Orthorhombic SrPd3B from first principles

This crystal was modelled from SrNi3B (Imma; itself a constructed crystal) by replacing Ni by Pd.

Method
The geometry is from r2SCAN (our DFT code, 500 eV cutoff) under symmetry constraints. Values from the hybrid HSE06 (our DFT code) and PBEsol (our DFT code) follow a separate relaxation.

Computing times, on virtual CPUs of a shared AMD EPYC server
Method | k-points | One run
r2SCAN (our DFT code) | 7×7×7 | 98 s on 1 CPU
PBEsol (our DFT code) | 7×7×7 | 56 s on 1 CPU
r2SCAN (our DFT code, second run) | 7×7×7 | 71 s on 1 CPU
HSE06 (our DFT code) | 7×7×7 | 61 s on 12 CPUs
HISS (our DFT code) | 7×7×7 | 38 s on 12 CPUs
One run is the wall time to compute the 10-atom cell from scratch, at fixed geometry with those k-points, plus any analysis of its bands, orbitals and charges, which differs between methods.

HSE06 tends to make a metal's bands too wide and its moments too large, so a GGA is often nearer to measurement. The density of states is a broadened average over interpolated bands, and can be 20% or more from the value at the Fermi level itself.

Structure
data_SrPd3B
_symmetry_space_group_name_H-M 'Imma'
_symmetry_Int_Tables_number 74
_cell_length_a 5.455
_cell_length_b 7.322
_cell_length_c 9.14
_cell_angle_alpha 90
_cell_angle_beta 90
_cell_angle_gamma 90
loop_
_atom_site_label
_atom_site_fract_x
_atom_site_fract_y
_atom_site_fract_z
B1 0 0.75 0.1437
Pd1 0 0 0
Pd2 0.25 0.0627 0.75
Sr1 0 0.25 0.4439

Properties
Property | Method and value
Formation energy (eV/atom) | r2SCAN gives −0.502, HSE06 gives −0.579, PBEsol gives −0.462
Volume per atom (Å³) | r2SCAN gives 18.25, HSE06 gives 18.27, PBEsol gives 17.75
Bulk modulus (GPa) | r2SCAN gives 94, HSE06 gives 87, PBEsol gives 94
Density of states at E_F (states/eV per atom) | r2SCAN gives 0.28, HSE06 gives 0.22, PBEsol gives 0.29

It has no band gap in r2SCAN. It has none in HSE06 or HISS either. GAM in the program VASP disagrees on the formation energy, giving −0.244 eV/atom. Local-orbital vdW-DF2 in the program SIESTA disagrees on the volume per atom, giving 20.17 Å³.

Stability
At 0 K, PBEsol finds no imaginary vibration at the zone centre, though the machine-learned potential MACE-MPA-0 finds a vibration that is very soft or unstable.